Relaxed surfaces of ScCu4Ag (F-43m)

Miller indices refer to the conventional cell with roughly a = 6.9 Å. A slab's termination, or an adsorbate's site, needn't be the most stable one. Unless it was free, the lattice is the bulk crystal's, which may come from another functional.

A (111) slab (4 Ag, 16 Cu and 4 Sc atoms), relaxed in r2SCAN with the first 8 atoms held:
24
Lattice="4.8992 0 0 -2.4496 4.2429 0 0 0 29.4022" pbc="T T F"
Cu 2.45 1.414 11.946
Sc 0 2.829 12.45
Cu 1.221 0.705 13.952
Cu 3.678 0.705 13.952
Cu 2.45 2.833 13.952
Ag 0 2.829 15.45
Cu 0 0 15.946
Sc 2.45 1.414 16.45
Ag 2.45 1.414 7.613
Cu 0 2.829 7.907
Sc 0 0 8.55
Cu -1.222 2.123 9.957
Cu 1.222 2.123 9.957
Cu 0 4.24 9.957
Ag 0 0 11.441
Cu 0 1.42 17.95
Cu -1.22 3.533 17.95
Cu 1.22 3.533 17.95
Ag 2.45 1.414 19.406
Cu 0 2.829 19.943
Sc 0 0 20.411
Cu 2.45 0.014 21.898
Cu 1.237 2.115 21.898
Cu 3.662 2.115 21.898

A (111) slab (4 Ag, 16 Cu and 4 Sc atoms), relaxed in r2SCAN with the first 8 atoms held:
24
Lattice="4.8992 0 0 -2.4496 4.2429 0 0 0 29.3993" pbc="T T F"
Ag 0 0 12.949
Cu 2.45 1.414 13.444
Sc 0 2.829 13.949
Cu 1.221 0.705 15.45
Cu 3.678 0.705 15.45
Cu 2.45 2.833 15.45
Ag 0 2.829 16.949
Cu 0 0 17.445
Cu 0 1.392 7.547
Cu -1.244 3.547 7.547
Cu 1.244 3.547 7.547
Ag 2.45 1.414 8.855
Cu 0 2.829 9.469
Sc 0 0 9.99
Cu 2.45 0.006 11.455
Cu 1.23 2.118 11.455
Cu 3.669 2.118 11.455
Sc 2.45 1.414 17.935
Cu 0 1.422 19.442
Cu -1.218 3.532 19.442
Cu 1.218 3.532 19.442
Ag 2.45 1.414 20.947
Cu 0 2.829 21.447
Sc 0 0 21.763

A (311) slab (5 Ag, 20 Cu and 5 Sc atoms), relaxed in r2SCAN with the first 11 atoms held:
30
Lattice="4.8992 0 0 -2.4496 8.1245 0 0 0 24.5626" pbc="T T F"
Cu 1.228 2.584 10.587
Cu 3.671 2.584 10.587
Cu 0 6.645 10.581
Ag 2.45 5.17 10.845
Cu 2.45 0.743 11.628
Sc 0 4.432 12.412
Cu 2.45 2.952 12.67
Cu -1.228 7.016 12.676
Cu 1.228 7.016 12.676
Ag 0 1.477 12.934
Cu 2.45 5.174 13.717
Cu 0 0.036 7.659
Sc 2.45 3.721 8.375
Cu 0 2.218 8.501
Cu -1.234 6.272 8.504
Cu 1.234 6.272 8.504
Ag 2.45 0.714 8.724
Cu 0 4.433 9.47
Sc 2.45 8.121 10.341
Sc 2.45 0.717 14.426
Cu 1.217 3.319 14.753
Cu 3.683 3.319 14.753
Cu 2.45 7.382 14.753
Ag 0 5.892 15.044
Cu 0 1.489 15.86
Sc 2.45 5.179 16.449
Cu 0 3.749 16.812
Cu -1.19 7.746 16.776
Cu 1.19 7.746 16.776
Ag 2.45 2.175 16.932

A (100) slab (10 Ag, 40 Cu and 10 Sc atoms), relaxed in r2SCAN:
60
Lattice="6.9286 0 0 0 6.9286 0 0 0 32.2214" pbc="T T F"
Ag 5.196 1.732 7.695
Cu 2.638 0.941 8.359
Cu 0.827 2.524 8.359
Cu 5.988 4.291 8.359
Cu 4.405 6.102 8.359
Sc 3.414 3.515 9.25
Sc 0.05 6.878 9.25
Cu 0.876 4.339 9.997
Cu 2.589 6.054 9.997
Cu 4.322 0.858 10.091
Cu 6.071 2.607 10.091
Ag 1.732 1.732 10.941
Ag 5.196 5.196 10.942
Cu 6.073 0.855 11.791
Cu 4.32 2.609 11.791
Cu 2.597 4.332 11.784
Cu 0.868 6.061 11.784
Sc 0.001 3.466 12.666
Sc 3.463 6.927 12.666
Cu 0.863 0.858 13.518
Cu 2.601 2.606 13.518
Cu 4.322 4.327 13.52
Cu 6.071 6.066 13.52
Ag 5.196 1.732 14.367
Ag 1.732 5.196 14.376
Cu 2.603 0.864 15.249
Cu 0.862 2.6 15.249
Cu 6.064 4.326 15.249
Cu 4.328 6.067 15.249
Sc 0.005 0 16.111
Sc 3.459 3.464 16.111
Cu 4.328 0.861 16.972
Cu 6.064 2.603 16.972
Cu 0.862 4.329 16.973
Cu 2.603 6.064 16.973
Ag 1.732 1.732 17.845
Ag 5.196 5.196 17.854
Cu 6.071 0.863 18.702
Cu 4.322 2.602 18.702
Cu 2.601 4.322 18.703
Cu 0.863 6.071 18.703
Sc 3.463 0.002 19.555
Sc 0.001 3.462 19.555
Cu 0.868 0.868 20.437
Cu 2.597 2.596 20.437
Cu 4.32 4.319 20.431
Cu 6.073 6.074 20.431
Ag 5.196 1.732 21.279
Ag 1.732 5.196 21.28
Cu 6.071 4.322 22.131
Cu 4.322 6.071 22.131
Cu 2.589 0.875 22.225
Cu 0.876 2.589 22.225
Sc 0.05 0.051 22.972
Sc 3.414 3.414 22.972
Cu 4.405 0.827 23.862
Cu 5.988 2.637 23.862
Cu 0.827 4.405 23.863
Cu 2.638 5.988 23.863
Ag 5.196 5.196 24.527

A (110) slab (5 Ag, 20 Cu and 5 Sc atoms), relaxed in r2SCAN with the first 12 atoms held:
30
Lattice="4.8992 0 0 0 6.9286 0 0 0 25.9268" pbc="T T F"
Cu 0 2.601 11.128
Cu 2.45 6.065 11.121
Sc 0 0 12.349
Ag 2.45 1.732 12.349
Cu 1.221 4.328 12.349
Cu 3.678 4.328 12.349
Cu 0 2.601 13.57
Cu 2.45 6.065 13.578
Cu 1.228 0.864 14.799
Cu 3.671 0.864 14.799
Sc 2.45 3.464 14.799
Ag 0 5.196 14.799
Ag 2.45 1.808 7.647
Cu 1.232 4.297 7.551
Cu 3.667 4.297 7.551
Sc 0 6.887 7.657
Cu 0 2.543 8.611
Cu 2.45 6.106 8.597
Cu 1.226 0.852 9.933
Cu 3.673 0.852 9.933
Sc 2.45 3.492 9.957
Ag 0 5.205 9.959
Cu 0 2.624 16.043
Cu 2.45 6.032 16.026
Sc 0 6.914 17.126
Ag 2.45 1.768 17.308
Cu 1.227 4.318 17.33
Cu 3.672 4.318 17.33
Cu 0 2.431 18.396
Cu 2.45 6.226 18.389

A (331) slab (7 Ag, 28 Cu and 7 Sc atoms), relaxed in r2SCAN with the first 16 atoms held:
42
Lattice="4.8992 0 0 2.4496 10.6776 0 0 0 25.8309" pbc="T T F"
Cu 2.45 0.002 11.221
Cu 3.678 5.336 11.226
Cu 6.12 5.336 11.226
Ag 2.45 2.81 11.821
Cu 2.45 7.309 12.023
Sc 4.899 1.124 12.219
Cu 4.899 3.936 12.811
Cu 3.671 9.27 12.815
Cu 6.128 9.27 12.815
Ag 4.899 6.744 13.411
Cu 2.45 0.565 13.612
Sc 2.45 5.058 13.808
Cu 1.228 2.526 14.405
Cu 3.671 2.526 14.405
Cu 2.45 7.869 14.4
Ag 0 0 15
Sc 2.45 10.641 7.728
Cu 4.899 2.911 8.116
Cu 3.686 8.136 8.158
Cu 6.112 8.136 8.158
Ag 4.899 5.643 8.716
Cu 4.899 10.124 8.803
Sc 2.45 3.908 9.133
Cu 1.247 1.403 9.603
Cu 3.652 1.403 9.603
Cu 2.45 6.674 9.577
Ag 2.45 9.576 10.317
Cu 4.899 3.362 10.459
Sc 4.899 7.875 10.67
Cu 4.899 4.5 15.21
Sc 4.899 8.985 15.305
Cu 2.45 1.131 15.984
Cu 3.67 6.45 16.024
Cu 6.129 6.45 16.024
Ag 2.45 3.99 16.642
Cu 2.45 8.457 16.802
Sc 4.899 2.239 16.881
Cu 4.899 4.974 17.557
Cu 3.678 10.402 17.565
Cu 6.121 10.402 17.565
Ag 4.899 7.926 17.921
Cu 2.45 1.809 18.243

A (211) slab (8 Ag, 32 Cu and 8 Sc atoms), relaxed in r2SCAN with the first 18 atoms held:
48
Lattice="4.8992 0 0 0 12.0006 0 0 0 25.5133" pbc="T T F"
Cu 1.221 10.499 10.992
Cu 3.678 10.499 10.992
Ag 0 1 11.697
Cu 2.45 2.499 11.693
Sc 0 4 11.697
Cu 0 8.505 11.697
Cu 1.228 6.499 12.406
Cu 3.671 6.499 12.406
Sc 2.45 0 13.111
Cu 2.45 4.505 13.111
Ag 2.45 9 13.111
Cu 0 10.499 13.107
Cu 1.221 2.499 13.82
Cu 3.678 2.499 13.82
Cu 0 0.504 14.526
Ag 0 5 14.526
Cu 2.45 6.499 14.521
Sc 0 8 14.526
Cu 0 2.415 7.482
Ag 2.45 1.093 7.632
Sc 2.45 4.047 7.609
Cu 2.45 8.516 7.673
Cu 1.233 6.506 8.172
Cu 3.666 6.506 8.172
Cu 0 4.517 8.766
Cu 2.45 10.552 8.837
Ag 0 8.98 8.854
Sc 0 0.019 8.963
Cu 1.221 2.532 9.608
Cu 3.678 2.532 9.608
Cu 2.45 0.507 10.305
Ag 2.45 4.993 10.31
Cu 0 6.47 10.281
Sc 2.45 7.993 10.304
Cu 1.233 10.494 15.231
Cu 3.666 10.494 15.231
Cu 0 2.491 15.921
Sc 2.45 4.003 15.896
Ag 2.45 0.981 15.956
Cu 2.45 8.495 16.014
Cu 1.212 6.491 16.657
Cu 3.687 6.491 16.657
Sc 0 0.031 17.215
Ag 0 9.009 17.209
Cu 0 4.498 17.314
Cu 2.45 10.566 17.334
Cu 1.259 2.493 17.959
Cu 3.641 2.493 17.959

A (210) slab (7 Ag, 28 Cu and 7 Sc atoms), relaxed in r2SCAN with the first 16 atoms held:
42
Lattice="6.9286 0 0 -3.4643 7.7464 0 0 0 25.7494" pbc="T T F"
Ag 1.732 0.775 10.937
Cu 0.864 3.485 11.321
Cu 2.601 7.356 11.325
Sc 0 6.197 11.712
Cu 4.328 1.163 12.102
Cu 2.601 5.039 12.098
Ag -1.732 3.873 12.486
Cu 2.601 2.708 12.875
Cu -2.601 6.583 12.87
Sc 0 1.549 13.261
Cu 2.601 0.391 13.647
Cu 0.864 4.262 13.652
Ag 1.732 6.972 14.036
Cu 4.328 1.935 14.419
Cu -0.864 5.806 14.424
Sc 3.464 4.648 14.81
Cu 2.636 3.502 7.672
Ag 5.104 2.402 8.045
Cu 2.616 1.189 8.309
Cu 4.283 5.053 8.303
Sc -3.428 7.743 8.758
Cu 0.814 2.669 8.969
Cu -0.85 6.606 8.995
Ag 1.695 5.42 9.388
Cu 4.371 0.329 9.712
Cu -0.825 4.285 9.751
Sc 3.422 3.11 10.228
Cu 6.054 1.948 10.56
Cu -2.576 5.82 10.569
Cu -0.848 3.473 15.165
Cu -2.628 7.356 15.194
Ag 1.753 2.318 15.601
Cu 0.873 5.053 15.949
Cu 6.03 1.152 16.052
Sc 3.48 0.032 16.279
Cu 4.31 2.765 16.741
Cu 2.601 6.611 16.846
Ag -1.779 5.464 17.101
Cu 0.947 0.416 17.44
Cu 2.602 4.242 17.457
Sc -0.051 3.1 17.687
Cu 0.703 5.746 18.187
